Relaxed structures from a DFT study of a neutral Sb atom on Si's site in clean Si(001)-2×1, strained by −1.5% in its plane

They can include metastable forms and reference structures, such as a clean host or a free molecule. Learned potentials proposed many of the starting structures, and made any amorphous part.

A slab (H32SbSi223, net moment 1 μB), relaxed in r2SCAN+rVV10 with the first 64 atoms held:
256
Lattice="15.1441 0 0 0 15.1441 0 0 0 32.5" pbc="T T F"
H 1.122 1.893 6
H 2.664 1.893 6
H 4.908 1.893 6
H 6.45 1.893 6
H 8.694 1.893 6
H 10.236 1.893 6
H 12.48 1.893 6
H 14.022 1.893 6
H 1.122 5.679 6
H 2.664 5.679 6
H 4.908 5.679 6
H 6.45 5.679 6
H 8.694 5.679 6
H 10.236 5.679 6
H 12.48 5.679 6
H 14.022 5.679 6
H 1.122 9.465 6
H 2.664 9.465 6
H 4.908 9.465 6
H 6.45 9.465 6
H 8.694 9.465 6
H 10.236 9.465 6
H 12.48 9.465 6
H 14.022 9.465 6
H 1.122 13.251 6
H 2.664 13.251 6
H 4.908 13.251 6
H 6.45 13.251 6
H 8.694 13.251 6
H 10.236 13.251 6
H 12.48 13.251 6
H 14.022 13.251 6
Si 0 1.893 6.98
Si 3.786 1.893 6.98
Si 7.572 1.893 6.98
Si 11.358 1.893 6.98
Si 0 5.679 6.98
Si 3.786 5.679 6.98
Si 7.572 5.679 6.98
Si 11.358 5.679 6.98
Si 0 9.465 6.98
Si 3.786 9.465 6.98
Si 7.572 9.465 6.98
Si 11.358 9.465 6.98
Si 0 13.251 6.98
Si 3.786 13.251 6.98
Si 7.572 13.251 6.98
Si 11.358 13.251 6.98
Si 0 0 8.354
Si 3.786 0 8.354
Si 7.572 0 8.354
Si 11.358 0 8.354
Si 0 3.786 8.354
Si 3.786 3.786 8.354
Si 7.572 3.786 8.354
Si 11.358 3.786 8.354
Si 0 7.572 8.354
Si 3.786 7.572 8.354
Si 7.572 7.572 8.354
Si 11.358 7.572 8.354
Si 0 11.358 8.354
Si 3.786 11.358 8.354
Si 7.572 11.358 8.354
Si 11.358 11.358 8.354
Si 1.893 0.002 9.721
Si 5.679 0 9.73
Si 9.465 0 9.722
Si 13.251 0 9.73
Si 1.893 3.786 9.722
Si 5.679 3.786 9.73
Si 9.465 3.786 9.722
Si 13.251 3.786 9.73
Si 1.893 7.572 9.722
Si 5.679 7.572 9.73
Si 9.465 7.572 9.722
Si 13.251 7.572 9.73
Si 1.893 11.357 9.721
Si 5.679 11.358 9.73
Si 9.465 11.358 9.722
Si 13.251 11.358 9.73
Si 1.893 1.894 11.093
Si 5.678 1.893 11.107
Si 9.465 1.893 11.093
Si 13.252 1.893 11.107
Si 1.893 5.679 11.092
Si 5.679 5.679 11.107
Si 9.465 5.679 11.093
Si 13.252 5.679 11.107
Si 1.893 9.464 11.093
Si 5.678 9.465 11.107
Si 9.465 9.465 11.093
Si 13.252 9.465 11.107
Si 1.893 13.251 11.087
Si 5.678 13.251 11.107
Si 9.465 13.251 11.092
Si 13.252 13.251 11.107
Si 0.009 1.893 12.474
Si 3.777 1.894 12.474
Si 7.58 1.892 12.474
Si 11.35 1.892 12.474
Si 0.009 5.679 12.473
Si 3.777 5.679 12.473
Si 7.58 5.679 12.473
Si 11.35 5.679 12.474
Si 0.009 9.464 12.475
Si 3.777 9.465 12.474
Si 7.58 9.466 12.474
Si 11.35 9.466 12.474
Si 0.012 13.251 12.47
Si 3.774 13.251 12.47
Si 7.581 13.251 12.473
Si 11.35 13.251 12.473
Si 3.771 -0.001 13.845
Si 7.589 -0.001 13.848
Si 11.349 -0.001 13.848
Si 0.012 3.787 13.848
Si 3.768 3.788 13.849
Si 7.58 3.786 13.848
Si 11.342 3.786 13.847
Si 0.018 7.57 13.849
Si 3.774 7.571 13.848
Si 7.588 7.572 13.847
Si 11.35 7.573 13.848
Si 0.015 11.36 13.845
Si 3.765 11.36 13.845
Si 7.581 11.359 13.848
Si 11.341 11.359 13.848
Si 0.021 15.142 13.846
Si 5.674 3.786 15.196
Si 9.46 3.783 15.247
Si 13.248 3.786 15.194
Si 5.682 7.573 15.194
Si 9.47 7.575 15.247
Si 13.256 7.572 15.196
Si 5.67 11.365 15.19
Si 9.461 11.36 15.249
Si 13.252 11.364 15.189
Si 5.679 15.139 15.189
Si 9.47 15.142 15.249
Si 13.26 15.137 15.19
Si 1.897 0.001 15.253
Si 1.889 3.787 15.253
Si 1.897 7.571 15.253
Si 1.889 11.357 15.253
Si 5.668 1.886 16.549
Si 13.262 1.887 16.548
Si 5.669 9.472 16.548
Si 13.262 9.473 16.549
Si 1.893 1.895 16.641
Si 9.465 1.892 16.634
Si 1.893 5.679 16.64
Si 5.676 5.681 16.561
Si 9.465 5.679 16.629
Si 13.254 5.678 16.561
Si 1.893 9.463 16.641
Si 9.465 9.466 16.634
Si 13.253 13.25 16.562
Si 1.893 13.251 16.637
Si 5.677 13.253 16.562
Si 9.465 13.251 16.637
Si 3.825 1.894 17.977
Si 7.52 1.874 17.956
Si 11.41 1.877 17.956
Si 15.104 1.892 17.977
Si 3.826 5.679 17.978
Si 7.537 5.682 17.968
Si 11.393 5.676 17.968
Si 15.105 5.679 17.978
Si 3.827 9.466 17.976
Si 7.521 9.48 17.956
Si 11.41 9.484 17.956
Si 15.105 9.464 17.977
Si 11.398 13.248 17.973
Si 3.823 13.252 17.974
Si 7.533 13.254 17.973
Si 15.107 13.25 17.974
Si 15.063 -0.001 19.35
Si 7.5 3.772 19.318
Si 11.47 3.77 19.327
Si 7.461 7.588 19.327
Si 11.43 7.586 19.318
Si 3.867 11.359 19.35
Si 7.534 11.361 19.346
Si 11.397 15.141 19.347
Si 3.821 0.001 19.35
Si 3.87 3.788 19.355
Si 15.103 3.787 19.353
Si 3.827 7.572 19.353
Si 15.061 7.57 19.355
Si 11.436 11.36 19.356
Si 15.109 11.358 19.35
Si 7.494 15.142 19.356
Si 9.484 3.612 20.5
Si 9.447 7.746 20.5
Si 1.866 0.001 20.608
Si 1.917 3.784 20.607
Si 1.869 7.576 20.607
Si 1.92 11.359 20.608
Si 9.483 11.375 20.612
Si 9.447 15.127 20.612
Si 5.649 -0.001 20.838
Si 5.708 11.361 20.834
Si 13.281 11.359 20.838
Si 13.222 15.141 20.834
Si 5.709 3.784 20.852
Si 13.28 3.782 20.856
Si 5.651 7.576 20.855
Si 13.222 7.573 20.852
Si 1.893 5.68 21.949
Si 9.458 1.843 21.991
Si 1.889 1.893 21.96
Sb 9.466 5.679 21.956
Si 1.896 9.467 21.96
Si 9.472 9.515 21.991
Si 1.893 13.252 21.96
Si 9.465 13.251 21.969
Si 5.677 1.889 22.258
Si 13.249 1.882 22.257
Si 5.666 5.677 22.273
Si 13.264 5.681 22.274
Si 5.682 9.475 22.257
Si 13.253 9.469 22.258
Si 5.68 13.25 22.251
Si 13.25 13.252 22.251
Si 0.101 1.776 23.515
Si 7.669 1.788 23.519
Si 3.679 2.006 23.511
Si 11.257 1.989 23.52
Si 3.665 5.563 23.512
Si 0.122 5.794 23.511
Si 0.107 9.351 23.512
Si 7.673 9.368 23.521
Si 3.685 9.58 23.514
Si 11.261 9.571 23.52
Si 3.685 13.137 23.511
Si 11.257 13.138 23.51
Si 0.102 13.363 23.51
Si 7.673 13.364 23.51
Si 11.369 5.581 23.697
Si 7.562 5.778 23.696
Si 0.987 3.78 24.26
Si 2.799 7.576 24.26
Si 0.988 11.359 24.255
Si 8.56 11.37 24.256
Si 2.798 15.142 24.254
Si 10.37 15.132 24.255
Si 8.517 3.769 24.354
Si 10.415 7.589 24.356
Si 3.199 3.783 25.013
Si 0.588 7.574 25.013
Si 3.2 11.36 25.01
Si 10.768 11.361 25
Si 0.586 15.14 25.009
Si 8.161 15.141 25
Si 10.754 3.736 25.051
Si 8.176 7.622 25.051

A slab (H32SbSi223, net moment 1 μB), relaxed in r2SCAN+rVV10 with the first 64 atoms held:
256
Lattice="15.1441 0 0 0 15.1441 0 0 0 32.5" pbc="T T F"
H 1.122 1.893 6
H 2.664 1.893 6
H 4.908 1.893 6
H 6.45 1.893 6
H 8.694 1.893 6
H 10.236 1.893 6
H 12.48 1.893 6
H 14.022 1.893 6
H 1.122 5.679 6
H 2.664 5.679 6
H 4.908 5.679 6
H 6.45 5.679 6
H 8.694 5.679 6
H 10.236 5.679 6
H 12.48 5.679 6
H 14.022 5.679 6
H 1.122 9.465 6
H 2.664 9.465 6
H 4.908 9.465 6
H 6.45 9.465 6
H 8.694 9.465 6
H 10.236 9.465 6
H 12.48 9.465 6
H 14.022 9.465 6
H 1.122 13.251 6
H 2.664 13.251 6
H 4.908 13.251 6
H 6.45 13.251 6
H 8.694 13.251 6
H 10.236 13.251 6
H 12.48 13.251 6
H 14.022 13.251 6
Si 0 1.893 6.98
Si 3.786 1.893 6.98
Si 7.572 1.893 6.98
Si 11.358 1.893 6.98
Si 0 5.679 6.98
Si 3.786 5.679 6.98
Si 7.572 5.679 6.98
Si 11.358 5.679 6.98
Si 0 9.465 6.98
Si 3.786 9.465 6.98
Si 7.572 9.465 6.98
Si 11.358 9.465 6.98
Si 0 13.251 6.98
Si 3.786 13.251 6.98
Si 7.572 13.251 6.98
Si 11.358 13.251 6.98
Si 0 0 8.354
Si 3.786 0 8.354
Si 7.572 0 8.354
Si 11.358 0 8.354
Si 0 3.786 8.354
Si 3.786 3.786 8.354
Si 7.572 3.786 8.354
Si 11.358 3.786 8.354
Si 0 7.572 8.354
Si 3.786 7.572 8.354
Si 7.572 7.572 8.354
Si 11.358 7.572 8.354
Si 0 11.358 8.354
Si 3.786 11.358 8.354
Si 7.572 11.358 8.354
Si 11.358 11.358 8.354
Si 1.893 0 9.722
Si 5.679 0 9.729
Si 9.465 0 9.722
Si 13.251 0 9.727
Si 1.893 3.785 9.723
Si 5.679 3.785 9.73
Si 9.465 3.785 9.723
Si 13.251 3.786 9.73
Si 1.893 7.572 9.723
Si 5.679 7.572 9.729
Si 9.465 7.572 9.723
Si 13.251 7.572 9.729
Si 1.893 11.359 9.723
Si 5.679 11.359 9.73
Si 9.465 11.359 9.723
Si 13.251 11.359 9.73
Si 1.893 1.892 11.093
Si 5.679 1.892 11.106
Si 9.465 1.892 11.094
Si 13.251 1.891 11.104
Si 1.892 5.679 11.093
Si 5.679 5.679 11.106
Si 9.466 5.679 11.093
Si 13.251 5.679 11.106
Si 1.892 9.465 11.093
Si 5.679 9.465 11.106
Si 9.466 9.465 11.093
Si 13.251 9.465 11.106
Si 1.893 13.252 11.094
Si 5.679 13.252 11.106
Si 9.465 13.252 11.094
Si 13.251 13.254 11.104
Si 0.006 1.889 12.472
Si 3.779 1.891 12.474
Si 7.58 1.891 12.474
Si 11.352 1.89 12.472
Si 0.007 5.678 12.474
Si 3.778 5.678 12.473
Si 7.58 5.677 12.473
Si 11.351 5.679 12.474
Si 0.007 9.466 12.474
Si 3.778 9.467 12.473
Si 7.58 9.466 12.473
Si 11.351 9.466 12.474
Si 0.006 13.255 12.472
Si 3.779 13.254 12.474
Si 7.579 13.253 12.474
Si 11.352 13.255 12.472
Si 0.004 3.782 13.844
Si 3.769 3.785 13.847
Si 7.582 3.784 13.847
Si 11.347 3.782 13.844
Si 0.014 7.572 13.848
Si 3.774 7.572 13.845
Si 7.591 7.572 13.845
Si 11.351 7.572 13.848
Si 0.004 11.362 13.844
Si 3.769 11.36 13.847
Si 7.582 11.359 13.847
Si 11.347 11.362 13.844
Si 0.016 0 13.852
Si 3.777 0 13.852
Si 7.588 0 13.852
Si 11.348 0 13.852
Si 5.683 0 15.202
Si 13.255 0 15.201
Si 1.883 3.775 15.24
Si 5.675 3.78 15.195
Si 9.466 3.776 15.241
Si 13.248 3.784 15.2
Si 1.897 7.572 15.247
Si 5.684 7.572 15.19
Si 9.47 7.572 15.248
Si 13.255 7.572 15.2
Si 1.883 11.369 15.24
Si 5.675 11.364 15.195
Si 9.466 11.368 15.24
Si 13.247 11.36 15.2
Si 1.898 0 15.253
Si 9.468 0 15.253
Si 1.893 1.893 16.64
Si 5.679 1.892 16.569
Si 9.465 1.893 16.64
Si 13.25 1.892 16.566
Si 1.877 5.668 16.619
Si 5.68 5.679 16.552
Si 9.481 5.668 16.62
Si 13.252 5.678 16.564
Si 1.877 9.476 16.619
Si 5.68 9.465 16.552
Si 9.481 9.476 16.62
Si 13.252 9.466 16.564
Si 1.893 13.251 16.639
Si 5.679 13.252 16.569
Si 9.465 13.251 16.639
Si 13.25 13.252 16.566
Si 3.812 5.641 17.945
Si 7.546 5.643 17.946
Si 3.813 9.504 17.945
Si 7.546 9.502 17.947
Si 3.824 1.891 17.98
Si 7.534 1.889 17.98
Si 11.395 1.894 17.977
Si 15.106 1.891 17.976
Si 11.398 5.674 17.977
Si 15.106 5.678 17.978
Si 11.398 9.47 17.978
Si 15.105 9.466 17.979
Si 3.824 13.254 17.979
Si 7.534 13.255 17.98
Si 11.394 13.25 17.977
Si 15.107 13.253 17.976
Si 3.671 7.572 19.234
Si 7.644 7.572 19.246
Si 11.39 0 19.349
Si 15.106 3.784 19.349
Si 11.411 7.572 19.345
Si 15.106 11.36 19.349
Si 3.819 0 19.36
Si 7.495 0 19.364
Si 15.068 0 19.353
Si 3.858 3.78 19.366
Si 7.545 3.779 19.362
Si 11.436 3.784 19.357
Si 15.055 7.572 19.356
Si 3.858 11.365 19.365
Si 7.545 11.365 19.362
Si 11.436 11.36 19.356
Si 1.867 0.001 20.621
Si 9.444 -0.001 20.621
Si 1.908 3.781 20.619
Si 9.493 3.78 20.625
Si 1.837 7.573 20.645
Si 9.486 7.571 20.638
Si 1.908 11.364 20.618
Si 9.493 11.363 20.625
Si 5.649 0 20.847
Si 13.22 0 20.828
Si 5.71 3.748 20.843
Si 13.28 3.785 20.837
Si 13.223 7.572 20.841
Si 5.71 11.397 20.842
Si 13.28 11.359 20.837
Sb 5.645 7.572 20.871
Si 1.89 1.892 21.973
Si 9.466 1.888 21.975
Si 1.899 5.665 21.976
Si 9.466 5.67 21.975
Si 1.9 9.481 21.977
Si 9.466 9.473 21.975
Si 1.89 13.253 21.972
Si 9.466 13.254 21.975
Si 13.249 1.888 22.243
Si 13.25 5.678 22.25
Si 13.25 9.466 22.25
Si 13.249 13.256 22.243
Si 5.679 1.876 22.275
Si 5.679 13.269 22.275
Si 5.69 5.51 22.406
Si 5.69 9.635 22.406
Si 0.092 1.775 23.51
Si 7.683 1.779 23.528
Si 3.674 2.005 23.525
Si 11.264 1.999 23.511
Si 11.259 5.569 23.518
Si 0.101 5.781 23.512
Si 0.1 9.361 23.513
Si 11.259 9.576 23.518
Si 3.674 13.139 23.525
Si 11.264 13.147 23.511
Si 0.092 13.368 23.51
Si 7.683 13.365 23.529
Si 3.646 5.537 23.572
Si 7.72 5.775 23.566
Si 7.72 9.37 23.566
Si 3.646 9.607 23.571
Si 2.79 0 24.259
Si 10.378 0.001 24.262
Si 0.963 3.772 24.27
Si 8.591 3.763 24.296
Si 2.816 7.572 24.297
Si 10.389 7.573 24.279
Si 0.963 11.37 24.27
Si 8.592 11.381 24.296
Si 0.579 -0.001 25.006
Si 8.169 0 25.021
Si 10.808 3.778 25.012
Si 0.592 7.571 24.993
Si 10.808 11.368 25.012
Si 3.164 3.755 25.055
Si 8.176 7.572 25.051
Si 3.164 11.389 25.054

A slab (H32SbSi223, net moment 1 μB), relaxed in r2SCAN+rVV10 with the first 64 atoms held:
256
Lattice="15.1441 0 0 0 15.1441 0 0 0 32.5" pbc="T T F"
H 1.122 1.893 6
H 2.664 1.893 6
H 4.908 1.893 6
H 6.45 1.893 6
H 8.694 1.893 6
H 10.236 1.893 6
H 12.48 1.893 6
H 14.022 1.893 6
H 1.122 5.679 6
H 2.664 5.679 6
H 4.908 5.679 6
H 6.45 5.679 6
H 8.694 5.679 6
H 10.236 5.679 6
H 12.48 5.679 6
H 14.022 5.679 6
H 1.122 9.465 6
H 2.664 9.465 6
H 4.908 9.465 6
H 6.45 9.465 6
H 8.694 9.465 6
H 10.236 9.465 6
H 12.48 9.465 6
H 14.022 9.465 6
H 1.122 13.251 6
H 2.664 13.251 6
H 4.908 13.251 6
H 6.45 13.251 6
H 8.694 13.251 6
H 10.236 13.251 6
H 12.48 13.251 6
H 14.022 13.251 6
Si 0 1.893 6.98
Si 3.786 1.893 6.98
Si 7.572 1.893 6.98
Si 11.358 1.893 6.98
Si 0 5.679 6.98
Si 3.786 5.679 6.98
Si 7.572 5.679 6.98
Si 11.358 5.679 6.98
Si 0 9.465 6.98
Si 3.786 9.465 6.98
Si 7.572 9.465 6.98
Si 11.358 9.465 6.98
Si 0 13.251 6.98
Si 3.786 13.251 6.98
Si 7.572 13.251 6.98
Si 11.358 13.251 6.98
Si 0 0 8.354
Si 3.786 0 8.354
Si 7.572 0 8.354
Si 11.358 0 8.354
Si 0 3.786 8.354
Si 3.786 3.786 8.354
Si 7.572 3.786 8.354
Si 11.358 3.786 8.354
Si 0 7.572 8.354
Si 3.786 7.572 8.354
Si 7.572 7.572 8.354
Si 11.358 7.572 8.354
Si 0 11.358 8.354
Si 3.786 11.358 8.354
Si 7.572 11.358 8.354
Si 11.358 11.358 8.354
Si 1.893 0 9.719
Si 5.68 0 9.73
Si 9.465 0 9.722
Si 13.251 0 9.73
Si 1.893 3.786 9.722
Si 5.679 3.785 9.73
Si 9.465 3.786 9.723
Si 13.251 3.785 9.73
Si 1.893 7.572 9.721
Si 5.679 7.572 9.73
Si 9.465 7.572 9.722
Si 13.251 7.572 9.73
Si 1.893 11.359 9.722
Si 5.679 11.359 9.73
Si 9.465 11.359 9.723
Si 13.251 11.359 9.73
Si 1.893 1.891 11.09
Si 5.68 1.893 11.107
Si 9.465 1.892 11.093
Si 13.251 1.893 11.108
Si 1.893 5.68 11.091
Si 5.679 5.679 11.106
Si 9.465 5.679 11.092
Si 13.251 5.679 11.106
Si 1.893 9.465 11.091
Si 5.679 9.465 11.106
Si 9.465 9.465 11.093
Si 13.251 9.465 11.106
Si 1.893 13.254 11.09
Si 5.68 13.251 11.108
Si 9.465 13.252 11.093
Si 13.251 13.252 11.108
Si 0.01 1.889 12.472
Si 3.777 1.89 12.472
Si 7.581 1.891 12.475
Si 11.349 1.892 12.475
Si 0.009 5.679 12.473
Si 3.777 5.68 12.473
Si 7.58 5.678 12.473
Si 11.35 5.678 12.473
Si 0.009 9.465 12.473
Si 3.777 9.465 12.473
Si 7.58 9.466 12.473
Si 11.35 9.466 12.473
Si 0.01 13.255 12.472
Si 3.776 13.255 12.472
Si 7.581 13.252 12.475
Si 11.349 13.253 12.475
Si 0.022 3.782 13.842
Si 3.771 3.784 13.842
Si 7.59 3.786 13.848
Si 11.348 3.786 13.848
Si 0.011 7.572 13.847
Si 3.769 7.572 13.848
Si 7.579 7.572 13.847
Si 11.343 7.572 13.846
Si 0.022 11.361 13.842
Si 3.771 11.361 13.842
Si 7.59 11.358 13.848
Si 11.348 11.359 13.848
Si 0.009 0 13.851
Si 3.77 0 13.851
Si 7.582 0 13.852
Si 11.34 0 13.852
Si 5.675 0 15.201
Si 13.245 0 15.2
Si 1.897 3.784 15.249
Si 5.677 3.778 15.186
Si 13.261 3.777 15.187
Si 5.674 7.572 15.197
Si 9.461 7.572 15.245
Si 13.248 7.572 15.194
Si 1.897 11.36 15.249
Si 5.677 11.366 15.186
Si 13.261 11.367 15.187
Si 1.889 0 15.252
Si 9.46 0 15.255
Si 9.47 3.784 15.252
Si 1.889 7.572 15.251
Si 9.47 11.36 15.252
Si 5.666 5.668 16.547
Si 13.264 5.669 16.546
Si 5.666 9.476 16.548
Si 13.264 9.475 16.546
Si 1.893 1.894 16.637
Si 5.678 1.896 16.563
Si 9.465 1.894 16.641
Si 13.251 1.893 16.564
Si 1.893 5.678 16.635
Si 9.465 5.683 16.634
Si 1.893 9.466 16.635
Si 9.465 9.461 16.633
Si 5.678 13.249 16.562
Si 1.893 13.251 16.637
Si 9.465 13.25 16.641
Si 13.251 13.251 16.564
Si 3.824 1.893 17.975
Si 7.532 1.897 17.976
Si 11.396 1.892 17.978
Si 15.107 1.893 17.974
Si 7.521 5.649 17.955
Si 3.823 5.675 17.975
Si 11.41 5.651 17.954
Si 15.107 5.675 17.974
Si 3.823 9.469 17.975
Si 7.522 9.495 17.955
Si 11.41 9.492 17.953
Si 15.107 9.47 17.974
Si 7.532 13.247 17.975
Si 3.824 13.251 17.975
Si 11.397 13.251 17.977
Si 15.107 13.251 17.974
Si 3.867 0 19.35
Si 7.53 0 19.342
Si 15.11 0 19.348
Si 3.856 7.572 19.346
Si 7.392 7.572 19.263
Si 11.589 7.572 19.266
Si 15.123 7.572 19.344
Si 11.436 -0.001 19.354
Si 3.822 3.785 19.352
Si 7.492 3.783 19.368
Si 11.397 3.783 19.361
Si 15.063 3.785 19.351
Si 3.822 11.36 19.352
Si 7.491 11.362 19.368
Si 11.398 11.361 19.361
Si 15.063 11.36 19.351
Si 1.92 0 20.608
Si 9.48 -0.001 20.599
Si 9.444 3.743 20.623
Si 1.867 3.785 20.608
Si 1.919 7.572 20.61
Si 1.867 11.361 20.608
Si 9.444 11.4 20.622
Sb 9.495 7.57 20.673
Si 5.707 0 20.833
Si 13.283 0 20.834
Si 5.646 3.782 20.846
Si 13.226 3.781 20.843
Si 5.646 11.362 20.846
Si 13.226 11.363 20.843
Si 5.671 7.572 20.859
Si 13.322 7.572 20.861
Si 1.894 1.893 21.96
Si 9.469 1.859 21.966
Si 1.89 5.678 21.958
Si 1.89 9.467 21.956
Si 1.894 13.253 21.962
Si 9.469 13.284 21.967
Si 9.461 5.484 22.146
Si 9.461 9.657 22.142
Si 5.683 1.886 22.254
Si 13.25 1.887 22.253
Si 5.675 5.671 22.264
Si 13.251 5.668 22.262
Si 5.675 9.473 22.264
Si 13.251 9.476 22.261
Si 5.683 13.258 22.255
Si 13.25 13.257 22.254
Si 3.686 1.78 23.512
Si 11.253 1.77 23.503
Si 0.103 2.002 23.51
Si 7.68 1.99 23.509
Si 0.106 5.562 23.515
Si 3.674 5.792 23.512
Si 3.674 9.353 23.511
Si 0.107 9.578 23.513
Si 0.102 13.138 23.512
Si 7.68 13.152 23.51
Si 3.686 13.366 23.513
Si 11.253 13.376 23.504
Si 7.63 5.575 23.59
Si 11.3 5.773 23.597
Si 11.298 9.374 23.595
Si 7.631 9.568 23.588
Si 8.575 -0.001 24.254
Si 2.795 3.783 24.255
Si 10.414 3.769 24.299
Si 0.985 7.57 24.259
Si 8.515 7.572 24.33
Si 2.796 11.363 24.256
Si 10.411 11.378 24.299
Si 0.99 15.142 24.254
Si 3.201 0.001 25.009
Si 10.782 0.001 25.015
Si 0.584 3.78 25.011
Si 8.186 3.752 25.01
Si 3.197 7.573 25.011
Si 10.742 7.574 25.026
Si 0.584 11.359 25.01
Si 8.184 11.39 25.012
